Relaxed surfaces of CoCrO4 (Cmcm)

Miller indices refer to the conventional cell with roughly a = 5.5 Å, b = 8.3 Å, c = 6.2 Å. A slab's termination, or an adsorbate's site, needn't be the most stable one. Unless it was free, the lattice is the bulk crystal's, which may come from another functional.

A (011) slab (12 Co, 12 Cr and 48 O atoms), relaxed in r2SCAN+U:
72
Lattice="11.0073 0 0 -5.5016 10.3682 0 0 0 21.5348" pbc="T T F"
O -0.004 5.521 7.079
O 5.499 5.511 7.072
O 5.499 0.176 7.228
O -0.009 0.185 7.266
O -4.172 8.141 7.269
O -1.337 8.121 7.27
O 1.332 8.125 7.266
O 4.167 8.135 7.271
Cr -0.003 8.944 7.757
Cr 5.5 8.956 7.773
Co -0.005 1.744 8.336
Co 5.498 1.699 8.316
Co -2.767 7.215 8.296
Co 2.757 7.215 8.293
Cr -0.003 5.215 8.609
Cr 5.499 5.194 8.6
O -0.003 3.573 8.812
O 5.499 3.551 8.786
O -1.412 5.901 9.283
O 1.404 5.904 9.283
O 4.091 5.884 9.278
O 6.907 5.885 9.276
O -0.002 8.965 9.378
O 5.5 8.953 9.395
O 1.369 1.099 9.602
O 4.127 1.108 9.609
O 6.871 1.107 9.608
O 9.627 1.098 9.604
O 2.744 3.428 9.766
O 8.254 3.428 9.766
O -2.754 8.603 9.754
O 2.75 8.602 9.754
Cr 2.746 1.877 10.192
Cr 8.253 1.877 10.193
Co 5.5 0.008 10.774
Co 11.003 0.004 10.772
Co 2.75 5.186 10.775
Co 8.252 5.186 10.777
Cr -2.755 8.501 11.352
Cr 2.75 8.501 11.352
O 2.743 1.771 11.789
O 8.253 1.772 11.791
O -2.756 6.949 11.782
O 2.755 6.949 11.782
O -4.131 9.276 11.94
O -1.377 9.275 11.939
O 1.372 9.274 11.939
O 4.127 9.278 11.94
O -0.005 1.423 12.148
O 5.498 1.421 12.155
O -1.411 4.471 12.273
O 1.406 4.476 12.267
O 4.088 4.47 12.277
O 6.904 4.471 12.269
O -0.001 6.803 12.742
O 5.504 6.8 12.741
Cr 0 5.159 12.943
Cr 5.5 5.156 12.946
Co -0.002 8.631 13.211
Co 5.502 8.628 13.209
Co 2.754 3.146 13.255
Co 8.256 3.147 13.256
Cr -0.002 1.418 13.771
Cr 5.502 1.419 13.777
O 1.334 2.236 14.272
O 4.169 2.235 14.283
O 6.839 2.236 14.276
O 9.671 2.232 14.277
O 0 10.189 14.283
O 5.505 10.189 14.278
O 0.004 4.851 14.474
O 5.506 4.852 14.478

A (011) slab with H2O added as an adsorbate (12 Co, 12 Cr, 2 H and 49 O atoms), relaxed in r2SCAN+U with the first 16 atoms held:
75
Lattice="11.0073 0 0 -5.5016 10.3682 0 0 0 21.5348" pbc="T T F"
O 0.004 5.608 5.777
O 5.505 5.601 5.777
O -0.014 0.182 5.92
O 5.488 0.19 5.908
O -4.168 8.149 5.986
O -1.338 8.141 5.98
O 4.165 8.135 5.983
O 1.338 8.158 5.984
Cr -0.006 8.976 6.457
Cr 5.497 8.968 6.463
Co -2.755 7.215 6.999
Co 2.745 7.216 7
Co -0.005 1.702 7.091
Co 5.497 1.697 7.092
Cr 0 5.237 7.292
Cr 5.502 5.233 7.292
O 0.002 3.584 7.392
O 5.494 3.582 7.41
O 1.465 5.919 7.858
O -1.401 5.897 8.01
O 4.115 5.905 8.005
O 6.924 5.884 7.982
O -0.014 9.014 8.085
O 5.5 9.005 8.09
O 1.359 1.096 8.432
O 4.118 1.118 8.448
O 6.874 1.095 8.401
O 9.635 1.082 8.413
O 2.72 3.405 8.46
O -2.768 8.55 8.513
O 2.746 8.577 8.479
O 8.284 3.398 8.559
Cr 8.258 1.848 8.996
Cr 2.728 1.895 9.004
Co 2.74 5.186 9.402
Co 8.183 5.146 9.514
Co -0.016 10.342 9.549
Co 5.506 10.326 9.574
O 0.814 4.937 10.105
Cr -2.763 8.427 10.109
Cr 2.739 8.455 10.075
O -2.758 6.868 10.525
O 2.727 6.902 10.497
O 8.249 1.734 10.596
O 2.681 1.893 10.611
O -4.134 9.192 10.711
O -1.376 9.192 10.694
O 1.357 9.22 10.679
O 4.126 9.194 10.665
O 6.776 4.318 10.868
O 5.473 1.326 11.001
O 3.907 4.384 10.992
O -0.011 1.273 11.063
O 5.409 6.62 11.083
O -1.477 4.437 11.332
Cr 5.385 5.043 11.513
Cr 0.082 5.086 11.535
Co 5.471 8.39 11.947
O -0.017 6.673 12.019
Co 0.004 8.598 11.989
Co 8.311 3.031 12.112
Co 2.55 2.892 12.341
Cr 5.504 1.358 12.623
O 1.059 4.261 12.551
Cr -0.091 1.167 12.692
O 4.175 2.179 13.141
O 6.84 2.197 13.094
O 5.472 4.983 13.102
O 5.168 9.962 13.127
O 9.696 2.15 13.206
O 0.018 10.141 13.154
O 1.351 1.673 13.307
O 6.44 7.513 13.551
H 6.179 6.577 13.673
H 6.313 7.984 14.381

A (011) slab with H2O added as an adsorbate (12 Co, 12 Cr, 2 H and 49 O atoms), relaxed in r2SCAN+U with the first 16 atoms held:
75
Lattice="11.0073 0 0 -5.5016 10.3682 0 0 0 21.5348" pbc="T T F"
O 0.004 5.608 5.777
O 5.505 5.601 5.777
O -0.014 0.182 5.92
O 5.488 0.19 5.908
O -4.168 8.149 5.986
O -1.338 8.141 5.98
O 4.165 8.135 5.983
O 1.338 8.158 5.984
Cr -0.006 8.976 6.457
Cr 5.497 8.968 6.463
Co -2.755 7.215 6.999
Co 2.745 7.216 7
Co -0.005 1.702 7.091
Co 5.497 1.697 7.092
Cr 0 5.237 7.292
Cr 5.502 5.233 7.292
O -0.015 3.585 7.402
O 5.514 3.581 7.405
O -1.418 5.912 7.955
O 1.407 5.893 8
O 4.091 5.886 7.996
O 6.917 5.913 7.96
O 0.005 9.02 8.083
O 5.482 9.009 8.089
O 1.362 1.092 8.396
O 4.129 1.095 8.397
O -2.753 8.595 8.414
O 6.874 1.136 8.484
O 9.627 1.139 8.481
O 2.744 3.401 8.516
O 8.249 3.407 8.516
O 2.748 8.582 8.498
Cr 2.746 1.861 8.976
Cr 8.251 1.91 9.078
Co -2.753 5.204 9.432
Co 2.751 5.15 9.51
Co 0.014 10.367 9.544
Co 5.486 10.365 9.544
Cr -2.753 8.473 10.007
Cr 2.749 8.462 10.095
O -2.751 6.934 10.473
O 2.753 6.908 10.501
O 2.746 1.76 10.574
O -1.231 4.591 10.634
O 6.737 4.593 10.644
O -4.129 9.24 10.581
O -1.378 9.244 10.58
O 8.254 1.893 10.699
O 1.376 9.229 10.704
O 4.124 9.234 10.702
O 1.466 4.396 11.025
O 4.038 4.392 11.022
O 0.026 1.237 11.102
O 5.475 1.235 11.105
Cr 0.011 5.073 11.591
Cr 5.49 5.072 11.594
O 0.104 6.724 11.627
O 5.397 6.722 11.631
Co -0.077 8.574 11.895
Co 5.573 8.574 11.896
Co 2.75 3.116 12.06
Co 8.25 2.398 12.591
Cr 0.199 1.151 12.719
Cr 5.298 1.15 12.722
O -0.254 4.579 13.078
O 5.749 4.576 13.082
O 1.4 2.173 13.159
O 4.093 2.167 13.16
O -5.021 9.936 13.163
O -0.482 9.934 13.167
O 6.71 1.628 13.412
O 9.793 1.625 13.406
H -1.935 4.562 13.615
H 7.43 4.56 13.614
O 8.252 4.038 13.665

A (011) slab with H2O added as an adsorbate (12 Co, 12 Cr, 2 H and 49 O atoms), relaxed in r2SCAN+U with the first 16 atoms held:
75
Lattice="11.0073 0 0 -5.5016 10.3682 0 0 0 21.5348" pbc="T T F"
O 0.004 5.608 5.777
O 5.505 5.601 5.777
O -0.014 0.182 5.92
O 5.488 0.19 5.908
O -4.168 8.149 5.986
O -1.338 8.141 5.98
O 4.165 8.135 5.983
O 1.338 8.158 5.984
Cr -0.006 8.976 6.457
Cr 5.497 8.968 6.463
Co -2.755 7.215 6.999
Co 2.745 7.216 7
Co -0.005 1.702 7.091
Co 5.497 1.697 7.092
Cr 0 5.237 7.292
Cr 5.502 5.233 7.292
O -0.002 3.588 7.406
O 5.5 3.583 7.408
O -1.412 5.895 7.993
O 1.406 5.901 7.995
O 4.088 5.89 7.987
O 6.914 5.89 7.996
O -0.01 9.009 8.084
O 5.495 8.995 8.089
O 1.367 1.085 8.383
O 4.117 1.101 8.376
O 6.878 1.101 8.382
O 9.627 1.091 8.38
O 2.725 3.417 8.509
O 8.268 3.417 8.521
O -2.765 8.585 8.478
O 2.756 8.582 8.477
Cr 2.739 1.873 8.959
Cr 8.258 1.871 8.966
Co 5.499 0.002 9.517
Co -2.736 5.177 9.504
Co 2.741 5.186 9.488
Co 5.495 10.34 9.536
Cr -2.76 8.483 10.074
Cr 2.751 8.484 10.075
O -2.72 6.934 10.508
O 2.743 6.934 10.51
O 2.746 1.776 10.556
O 8.264 1.768 10.563
O -4.149 9.227 10.672
O -1.394 9.283 10.658
O 1.369 9.269 10.65
O 4.114 9.26 10.67
O 0.012 1.374 10.933
O 5.511 1.385 10.942
O 4.108 4.434 10.938
O 6.93 4.421 11
O 1.414 4.499 11.046
O -1.401 4.481 11.058
O 5.548 6.739 11.183
Cr 5.511 5.156 11.574
O -0.007 6.801 11.658
Cr 0.006 5.15 11.759
Co -0.002 8.698 11.944
Co 8.294 3.133 12.028
Co 2.753 3.166 11.999
Co 5.505 8.576 11.994
Cr 0.031 1.403 12.56
Cr 5.509 1.435 12.566
O 1.354 2.258 13.036
O 4.178 2.281 13.036
O 6.845 2.265 13.046
O 9.685 2.198 13.06
O -0.004 10.223 13.122
O 5.587 10.201 13.109
O 5.439 5.081 13.158
O 0.012 4.772 13.274
O 4.331 7.676 13.495
H 4.616 6.756 13.656
H 4.391 8.151 14.332

A (011) slab with H2O added as an adsorbate (12 Co, 12 Cr, 2 H and 49 O atoms), relaxed in r2SCAN+U with the first 16 atoms held:
75
Lattice="11.0073 0 0 -5.5016 10.3682 0 0 0 21.5348" pbc="T T F"
O 0.004 5.608 5.777
O 5.505 5.601 5.777
O -0.014 0.182 5.92
O 5.488 0.19 5.908
O -4.168 8.149 5.986
O -1.338 8.141 5.98
O 4.165 8.135 5.983
O 1.338 8.158 5.984
Cr -0.006 8.976 6.457
Cr 5.497 8.968 6.463
Co -2.755 7.215 6.999
Co 2.745 7.216 7
Co -0.005 1.702 7.091
Co 5.497 1.697 7.092
Cr 0 5.237 7.292
Cr 5.502 5.233 7.292
O -0.003 3.588 7.407
O 5.502 3.583 7.409
O -1.41 5.899 7.99
O 1.407 5.902 7.995
O 4.088 5.888 7.988
O 6.914 5.894 7.992
O -0.006 9.006 8.084
O 5.496 8.997 8.089
O 1.363 1.08 8.384
O 4.114 1.098 8.373
O 6.877 1.098 8.377
O 9.627 1.087 8.383
O 2.719 3.411 8.508
O 8.27 3.416 8.51
O -2.771 8.588 8.475
O 2.777 8.578 8.488
Cr 2.736 1.866 8.958
Cr 8.257 1.872 8.96
Co 5.503 -0.001 9.514
Co -2.737 5.185 9.486
Co 2.729 5.179 9.484
Co 5.495 10.335 9.549
Cr -2.762 8.487 10.072
Cr 2.77 8.476 10.085
O -2.734 6.937 10.506
O 2.727 6.925 10.515
O 2.744 1.767 10.555
O 8.252 1.775 10.557
O -1.382 9.279 10.645
O -4.135 9.238 10.683
O 4.157 9.21 10.693
O 1.399 9.279 10.66
O -0.007 1.393 10.922
O 5.504 1.385 10.935
O 4.088 4.41 10.932
O 6.911 4.423 10.946
O -1.41 4.501 11.039
O 1.403 4.496 11.044
O 5.488 6.721 11.187
Cr 5.492 5.135 11.55
O 0.002 6.811 11.644
Cr -0.004 5.161 11.748
Co 0.001 8.706 11.933
Co 2.725 3.153 12.001
Co 8.262 3.164 12.002
Co 5.534 8.561 12.057
Cr -0.012 1.437 12.55
Cr 5.499 1.437 12.559
O 1.329 2.256 13.041
O 4.162 2.271 13.03
O 6.829 2.28 13.034
O 9.658 2.263 13.039
O 5.48 5.011 13.137
O 0 10.225 13.117
O 5.484 10.245 13.11
O -0.008 4.789 13.264
H 5.621 6.639 13.848
O 5.754 7.609 13.821
H 5.481 8.017 14.647

A (011) slab with H2O added as an adsorbate (12 Co, 12 Cr, 2 H and 49 O atoms, net moment 2 μB), relaxed in r2SCAN+U with the first 16 atoms held:
75
Lattice="11.0073 0 0 -5.5016 10.3682 0 0 0 21.5348" pbc="T T F"
O 0.004 5.608 5.777
O 5.505 5.601 5.777
O -0.014 0.182 5.92
O 5.488 0.19 5.908
O -4.168 8.149 5.986
O -1.338 8.141 5.98
O 4.165 8.135 5.983
O 1.338 8.158 5.984
Cr -0.006 8.976 6.457
Cr 5.497 8.968 6.463
Co -2.755 7.215 6.999
Co 2.745 7.216 7
Co -0.005 1.702 7.091
Co 5.497 1.697 7.092
Cr 0 5.237 7.292
Cr 5.502 5.233 7.292
O -0.006 3.587 7.404
O 5.505 3.583 7.407
O -1.411 5.901 7.988
O 1.408 5.896 7.996
O 4.091 5.89 7.991
O 6.91 5.901 7.993
O -0.004 9.011 8.083
O 5.491 8.997 8.09
O 1.371 1.094 8.373
O 4.119 1.099 8.375
O 6.88 1.133 8.426
O 9.618 1.136 8.423
O 2.744 3.42 8.521
O 8.248 3.446 8.498
O -2.753 8.587 8.461
O 2.749 8.592 8.461
Cr 2.745 1.874 8.962
Cr 8.25 1.929 9.005
Co 5.501 0 9.517
Co -2.753 5.199 9.504
Co 2.755 5.176 9.512
Co 5.499 10.364 9.511
Cr -2.753 8.484 10.057
Cr 2.751 8.485 10.057
O -2.75 6.938 10.503
O 2.756 6.937 10.494
O 2.744 1.769 10.558
O 8.248 1.933 10.624
O -4.128 9.256 10.641
O -1.379 9.262 10.641
O 1.38 9.261 10.648
O 4.124 9.264 10.645
O 5.489 1.347 10.948
O 0.013 1.352 10.931
O -1.363 4.481 10.952
O 1.429 4.465 11.028
O 4.087 4.454 11.022
O 6.891 4.462 10.98
O 0.02 6.773 11.607
O 5.493 6.763 11.615
Cr 0.009 5.123 11.702
Cr 5.502 5.111 11.712
Co -0.005 8.657 11.929
Co 5.504 8.651 11.927
Co 2.75 3.127 12.035
Co 8.248 3.196 12.004
Cr -0.004 1.374 12.557
Cr 5.487 1.365 12.576
O 6.832 2.168 13.043
O 9.643 2.167 13.006
O 1.317 2.222 13.053
O 4.154 2.203 13.064
O -0.022 10.146 13.124
O 5.518 10.156 13.109
O -0.035 4.733 13.226
O 5.515 4.723 13.231
O 8.258 4.426 13.489
H -1.895 4.277 13.933
H 7.549 4.109 14.071

A (011) slab with H2O added as an adsorbate (12 Co, 12 Cr, 2 H and 49 O atoms), relaxed in r2SCAN+U with the first 16 atoms held:
75
Lattice="11.0073 0 0 -5.5016 10.3682 0 0 0 21.5348" pbc="T T F"
O 0.004 5.608 5.777
O 5.505 5.601 5.777
O -0.014 0.182 5.92
O 5.488 0.19 5.908
O -4.168 8.149 5.986
O -1.338 8.141 5.98
O 4.165 8.135 5.983
O 1.338 8.158 5.984
Cr -0.006 8.976 6.457
Cr 5.497 8.968 6.463
Co -2.755 7.215 6.999
Co 2.745 7.216 7
Co -0.005 1.702 7.091
Co 5.497 1.697 7.092
Cr 0 5.237 7.292
Cr 5.502 5.233 7.292
O -0.002 3.588 7.407
O 5.5 3.583 7.409
O -1.411 5.898 7.99
O 1.406 5.902 7.995
O 4.088 5.89 7.987
O 6.914 5.891 7.992
O -0.011 9.007 8.084
O 5.494 8.996 8.089
O 1.365 1.082 8.387
O 4.114 1.1 8.373
O 6.878 1.098 8.378
O 9.629 1.086 8.382
O 2.721 3.414 8.508
O 8.273 3.414 8.513
O -2.782 8.583 8.484
O 2.763 8.585 8.478
Cr 2.738 1.87 8.959
Cr 8.259 1.869 8.96
Co 5.495 0 9.515
Co -2.734 5.182 9.489
Co 2.735 5.184 9.483
Co 5.501 10.332 9.547
Cr -2.771 8.482 10.081
Cr 2.757 8.483 10.075
O -2.724 6.931 10.512
O 2.731 6.933 10.506
O 2.749 1.775 10.556
O 8.257 1.769 10.558
O -4.152 9.217 10.694
O 4.138 9.235 10.675
O -1.396 9.284 10.653
O 1.384 9.277 10.653
O 0.011 1.385 10.927
O 5.507 1.387 10.935
O 4.097 4.42 10.93
O 6.92 4.418 10.947
O 1.409 4.504 11.046
O -1.404 4.494 11.05
O 5.509 6.728 11.164
Cr 5.507 5.145 11.542
O -0.004 6.811 11.653
Cr 0.002 5.161 11.755
Co -0.006 8.709 11.935
Co 2.744 3.167 11.998
Co 8.285 3.15 12.008
Co 5.463 8.573 12.056
Cr 0.018 1.428 12.554
Cr 5.507 1.442 12.559
O 9.675 2.231 13.046
O 1.346 2.27 13.038
O 4.174 2.282 13.031
O 6.841 2.279 13.033
O 5.489 5.044 13.13
O 0.001 10.23 13.118
O 5.554 10.233 13.114
O 0.004 4.787 13.27
O 4.882 7.597 13.742
H 5.088 6.639 13.792
H 5.054 8.022 14.587

A (011) slab with H2O added as an adsorbate (12 Co, 12 Cr, 2 H and 49 O atoms), relaxed in r2SCAN+U with the first 16 atoms held:
75
Lattice="11.0073 0 0 -5.5016 10.3682 0 0 0 21.5348" pbc="T T F"
O 0.004 5.608 5.777
O 5.505 5.601 5.777
O -0.014 0.182 5.92
O 5.488 0.19 5.908
O -4.168 8.149 5.986
O -1.338 8.141 5.98
O 4.165 8.135 5.983
O 1.338 8.158 5.984
Cr -0.006 8.976 6.457
Cr 5.497 8.968 6.463
Co -2.755 7.215 6.999
Co 2.745 7.216 7
Co -0.005 1.702 7.091
Co 5.497 1.697 7.092
Cr 0 5.237 7.292
Cr 5.502 5.233 7.292
O -0.002 3.587 7.404
O 5.501 3.583 7.408
O -1.412 5.897 7.989
O 1.407 5.899 7.997
O 4.091 5.892 7.992
O 6.91 5.899 7.993
O -0.006 9.011 8.083
O 5.493 8.998 8.09
O 1.372 1.097 8.379
O 4.119 1.101 8.38
O 6.875 1.117 8.408
O 9.625 1.121 8.406
O 2.743 3.422 8.523
O 8.249 3.437 8.516
O -2.752 8.587 8.461
O 2.75 8.591 8.466
Cr 2.746 1.876 8.965
Cr 8.251 1.901 8.993
Co 5.503 0.003 9.518
Co 11 0 9.516
Co 2.753 5.18 9.507
Co 8.252 5.187 9.504
Cr -2.752 8.482 10.056
Cr 2.751 8.485 10.062
O -2.749 6.936 10.499
O 2.754 6.937 10.497
O 2.746 1.772 10.561
O 8.25 1.843 10.593
O -4.127 9.255 10.641
O -1.378 9.262 10.64
O 1.379 9.26 10.653
O 4.123 9.264 10.652
O 0.008 1.348 10.957
O 5.5 1.346 10.964
O -1.373 4.482 10.991
O 1.422 4.467 11.031
O 4.08 4.458 11.025
O 6.88 4.482 10.997
O 0.02 6.773 11.618
O 5.479 6.771 11.623
Cr 0.012 5.125 11.721
Cr 5.487 5.122 11.722
Co -0.007 8.659 11.93
Co 5.507 8.656 11.931
Co 2.753 3.133 12.033
Co 8.25 3.217 12.092
Cr 0.018 1.364 12.584
Cr 5.485 1.363 12.591
O 1.342 2.217 13.063
O 4.151 2.2 13.067
O 6.82 2.167 13.087
O 9.68 2.153 13.074
O -0.032 10.145 13.135
O 5.55 10.147 13.129
O -0.006 4.742 13.245
O 5.493 4.733 13.24
O 8.268 4.547 13.715
H -1.894 4.416 14.167
H 7.558 4.278 14.311

A (011) slab with NH3 added as an adsorbate (12 Co, 12 Cr, 3 H, 1 N and 48 O atoms), relaxed in r2SCAN+U with the first 16 atoms held:
76
Lattice="11.0073 0 0 -5.5016 10.3682 0 0 0 21.5348" pbc="T T F"
O 0.004 5.608 5.777
O 5.505 5.601 5.777
O -0.014 0.182 5.92
O 5.488 0.19 5.908
O -4.168 8.149 5.986
O -1.338 8.141 5.98
O 4.165 8.135 5.983
O 1.338 8.158 5.984
Cr -0.006 8.976 6.457
Cr 5.497 8.968 6.463
Co -2.755 7.215 6.999
Co 2.745 7.216 7
Co -0.005 1.702 7.091
Co 5.497 1.697 7.092
Cr 0 5.237 7.292
Cr 5.502 5.233 7.292
O -0.002 3.587 7.405
O 5.502 3.583 7.408
O -1.409 5.896 7.993
O 1.409 5.901 7.994
O 4.091 5.894 7.99
O 6.909 5.897 7.995
O -0.002 9.013 8.082
O 5.489 9 8.09
O 1.372 1.097 8.375
O 4.118 1.101 8.375
O 6.876 1.13 8.428
O 9.625 1.134 8.427
O -2.752 8.59 8.445
O 2.744 3.422 8.519
O 8.251 3.445 8.531
O 2.748 8.595 8.469
Cr 2.745 1.875 8.961
Cr 8.25 1.912 9.021
Co 5.504 0.006 9.516
Co 10.998 0.006 9.514
Co 2.752 5.183 9.495
Co 8.253 5.184 9.528
Cr -2.753 8.483 10.04
Cr 2.75 8.49 10.065
O -2.751 6.938 10.498
O 2.753 6.94 10.496
O 2.746 1.769 10.558
O 8.249 1.873 10.622
O -4.125 9.262 10.617
O -1.381 9.265 10.618
O 1.381 9.268 10.661
O 4.119 9.273 10.659
O 0.028 1.344 10.964
O 5.472 1.344 10.963
O -1.373 4.477 11.029
O 1.423 4.457 11.009
O 4.075 4.455 11.011
O 6.872 4.49 11.023
O 0.023 6.777 11.533
O 5.474 6.78 11.539
Cr 0.028 5.133 11.706
Cr 5.472 5.136 11.707
Co -0.02 8.651 11.914
Co 5.52 8.654 11.913
Co 2.753 3.139 12.023
Co 8.256 3.203 12.185
Cr 0.055 1.343 12.591
Cr 5.448 1.343 12.59
O 6.807 2.088 13.095
O 9.696 2.073 13.099
O 1.352 2.237 13.07
O 4.143 2.224 13.073
O -0.117 10.12 13.128
O 5.635 10.12 13.129
O 0.037 4.813 13.247
O 5.468 4.81 13.245
N 8.252 4.341 13.933
H 7.437 4.931 14.043
H -1.901 4.869 14.07
H 8.213 3.636 14.658

A (011) slab with NH3 added as an adsorbate (12 Co, 12 Cr, 3 H, 1 N and 48 O atoms, net moment 2 μB), relaxed in r2SCAN+U with the first 16 atoms held:
76
Lattice="11.0073 0 0 -5.5016 10.3682 0 0 0 21.5348" pbc="T T F"
O 0.004 5.608 5.777
O 5.505 5.601 5.777
O -0.014 0.182 5.92
O 5.488 0.19 5.908
O -4.168 8.149 5.986
O -1.338 8.141 5.98
O 4.165 8.135 5.983
O 1.338 8.158 5.984
Cr -0.006 8.976 6.457
Cr 5.497 8.968 6.463
Co -2.755 7.215 6.999
Co 2.745 7.216 7
Co -0.005 1.702 7.091
Co 5.497 1.697 7.092
Cr 0 5.237 7.292
Cr 5.502 5.233 7.292
O -0.004 3.587 7.404
O 5.504 3.583 7.407
O -1.409 5.899 7.994
O 1.409 5.897 7.994
O 4.089 5.891 7.989
O 6.908 5.9 7.997
O -0.003 9.01 8.083
O 5.49 8.999 8.09
O 1.371 1.092 8.371
O 4.118 1.094 8.37
O 6.879 1.146 8.436
O 9.62 1.148 8.433
O 2.745 3.417 8.509
O 8.25 3.46 8.517
O -2.753 8.581 8.458
O 2.748 8.597 8.456
Cr 2.746 1.872 8.956
Cr 8.251 1.94 9.023
Co 5.503 0.004 9.51
Co 10.999 0.004 9.509
Co -2.752 5.197 9.526
Co 2.752 5.176 9.497
Cr -2.752 8.484 10.054
Cr 2.75 8.488 10.052
O -2.748 6.941 10.516
O 2.754 6.939 10.486
O 2.747 1.77 10.552
O 8.252 1.948 10.636
O -4.124 9.261 10.633
O -1.379 9.266 10.629
O 1.381 9.265 10.644
O 4.121 9.269 10.641
O 0.018 1.339 10.948
O 5.48 1.342 10.946
O -1.381 4.482 11.033
O 1.423 4.457 11.002
O 4.08 4.451 11.008
O 6.888 4.487 11.023
O 0.025 6.775 11.592
O 5.478 6.777 11.589
Cr 0.028 5.127 11.711
Cr 5.478 5.127 11.707
Co -0.006 8.658 11.913
Co 5.504 8.66 11.913
Co 2.752 3.125 12.029
Co 8.25 3.184 12.086
Cr 0.022 1.351 12.575
Cr 5.478 1.352 12.573
O 6.844 2.112 13.04
O 9.668 2.113 13.047
O 1.338 2.219 13.06
O 4.165 2.218 13.064
O -0.062 10.131 13.122
O 5.565 10.131 13.125
O 0.05 4.774 13.245
O 5.477 4.776 13.238
H 7.637 5.077 13.632
N 8.267 4.283 13.667
H -1.789 4.579 13.877
H 7.94 3.668 14.406

A (011) slab with NH3 added as an adsorbate (12 Co, 12 Cr, 3 H, 1 N and 48 O atoms), relaxed in r2SCAN+U with the first 16 atoms held:
76
Lattice="11.0073 0 0 -5.5016 10.3682 0 0 0 21.5348" pbc="T T F"
O 0.004 5.608 5.777
O 5.505 5.601 5.777
O -0.014 0.182 5.92
O 5.488 0.19 5.908
O -4.168 8.149 5.986
O -1.338 8.141 5.98
O 4.165 8.135 5.983
O 1.338 8.158 5.984
Cr -0.006 8.976 6.457
Cr 5.497 8.968 6.463
Co -2.755 7.215 6.999
Co 2.745 7.216 7
Co -0.005 1.702 7.091
Co 5.497 1.697 7.092
Cr 0 5.237 7.292
Cr 5.502 5.233 7.292
O -0.002 3.587 7.404
O 5.502 3.583 7.407
O -1.411 5.897 7.993
O 1.409 5.898 7.995
O 4.09 5.892 7.99
O 6.909 5.899 7.996
O -0.004 9.012 8.083
O 5.492 9 8.09
O 1.37 1.094 8.376
O 4.118 1.095 8.374
O 6.875 1.134 8.425
O 9.624 1.136 8.421
O 2.745 3.417 8.512
O 8.251 3.448 8.529
O -2.754 8.582 8.456
O 2.749 8.596 8.461
Cr 2.746 1.872 8.959
Cr 8.251 1.914 9.016
Co 5.505 0.006 9.515
Co 10.998 0.005 9.514
Co -2.751 5.19 9.52
Co 2.753 5.177 9.496
Cr -2.752 8.483 10.052
Cr 2.751 8.486 10.057
O -2.748 6.939 10.51
O 2.753 6.936 10.49
O 2.747 1.77 10.556
O 8.253 1.875 10.617
O -4.124 9.259 10.633
O -1.378 9.265 10.628
O 4.122 9.265 10.647
O 1.382 9.264 10.651
O 0.004 1.333 10.969
O 5.494 1.337 10.968
O 4.079 4.449 11.012
O -1.374 4.498 11.028
O 1.428 4.454 11.005
O 6.884 4.497 11.022
O 0.037 6.777 11.599
O 5.47 6.776 11.599
Cr 0.036 5.128 11.713
Cr 5.474 5.127 11.715
Co -0.008 8.656 11.915
Co 5.508 8.658 11.916
Co 2.751 3.125 12.032
Co 8.245 3.233 12.167
Cr 0.026 1.34 12.597
Cr 5.47 1.339 12.596
O 6.829 2.087 13.099
O 9.676 2.089 13.101
O 1.341 2.212 13.069
O 4.157 2.21 13.074
O -0.086 10.118 13.135
O 5.587 10.118 13.139
O 0.053 4.767 13.242
O 5.474 4.765 13.241
N 8.265 4.397 13.911
H 7.613 5.17 13.946
H -1.801 4.72 14.112
H 7.994 3.742 14.636

A (011) slab with NH3 added as an adsorbate (12 Co, 12 Cr, 3 H, 1 N and 48 O atoms, net moment 2 μB), relaxed in r2SCAN+U with the first 16 atoms held:
76
Lattice="11.0073 0 0 -5.5016 10.3682 0 0 0 21.5348" pbc="T T F"
O 0.004 5.608 5.777
O 5.505 5.601 5.777
O -0.014 0.182 5.92
O 5.488 0.19 5.908
O -4.168 8.149 5.986
O -1.338 8.141 5.98
O 4.165 8.135 5.983
O 1.338 8.158 5.984
Cr -0.006 8.976 6.457
Cr 5.497 8.968 6.463
Co -2.755 7.215 6.999
Co 2.745 7.216 7
Co -0.005 1.702 7.091
Co 5.497 1.697 7.092
Cr 0 5.237 7.292
Cr 5.502 5.233 7.292
O -0.003 3.588 7.406
O 5.498 3.583 7.408
O -1.412 5.898 7.991
O 1.405 5.902 7.997
O 4.091 5.894 7.99
O 6.915 5.888 7.994
O -0.018 9.008 8.084
O 5.493 8.988 8.089
O 1.369 1.088 8.386
O 4.115 1.107 8.374
O 6.875 1.098 8.38
O 9.624 1.082 8.371
O 2.726 3.427 8.52
O 8.272 3.413 8.515
O -2.801 8.58 8.493
O 2.753 8.583 8.469
Cr 2.739 1.88 8.961
Cr 8.258 1.866 8.958
Co 5.487 0.002 9.515
Co -2.729 5.174 9.494
Co 2.751 5.203 9.501
Co 5.492 10.324 9.535
Cr -2.793 8.473 10.09
Cr 2.751 8.502 10.069
O -2.712 6.925 10.511
O 2.754 6.954 10.54
O 2.755 1.78 10.559
O 8.265 1.763 10.555
O 1.362 9.279 10.65
O -4.198 9.184 10.705
O -1.429 9.297 10.658
O 4.106 9.268 10.662
O 0.027 1.406 10.88
O 5.508 1.384 10.943
O 6.948 4.435 10.985
O -1.384 4.479 11.049
O 1.425 4.512 11.049
O 4.118 4.47 10.965
O 5.577 6.786 11.222
Cr 5.541 5.184 11.584
O -0.004 6.807 11.665
Cr 0.012 5.154 11.759
Co -0.032 8.71 11.922
Co 8.301 3.131 12.017
Co 2.773 3.174 11.999
Co 5.542 8.523 12.016
Cr 0.049 1.39 12.501
Cr 5.516 1.433 12.566
O 1.361 2.246 13.008
O 9.692 2.156 13.025
O 4.189 2.281 13.043
O 6.857 2.258 13.042
H 3.468 7.544 12.985
O -5.379 10.165 12.989
O 0.003 10.218 13.122
O 5.506 5.052 13.155
O 0.017 4.77 13.273
N 4.348 7.843 13.397
H 4.744 7.025 13.86
H 4.162 8.568 14.083
